Relaxed surfaces of SiNCl (Pca21)

Miller indices refer to the conventional cell with roughly a = 5.5 Å, b = 7.9 Å, c = 4.9 Å. A slab's termination, or an adsorbate's site, needn't be the most stable one. Unless it was free, the lattice is the bulk crystal's, which may come from another functional.

A (010) slab (8 Cl, 8 N and 8 Si atoms), relaxed in r2SCAN:
24
Lattice="4.8689 0 0 0 5.484 0 0 0 27.0821" pbc="T T F"
Cl 3.513 0.057 6.86
Cl 1.079 2.685 6.86
Si 3.798 0.529 8.818
Si 1.364 2.213 8.818
N 0.608 0.697 9.177
N 3.042 2.045 9.177
N 0.608 3.439 9.78
N 3.042 4.787 9.78
Si 3.798 3.271 10.139
Si 1.364 4.955 10.139
Cl 3.513 2.799 12.097
Cl 1.079 5.427 12.097
Cl 3.513 0.057 14.985
Cl 1.079 2.685 14.985
Si 3.798 0.529 16.943
Si 1.364 2.213 16.943
N 0.608 0.697 17.302
N 3.042 2.045 17.302
N 0.608 3.439 17.906
N 3.042 4.787 17.906
Si 3.798 3.271 18.265
Si 1.364 4.955 18.265
Cl 3.513 2.799 20.222
Cl 1.079 5.427 20.222
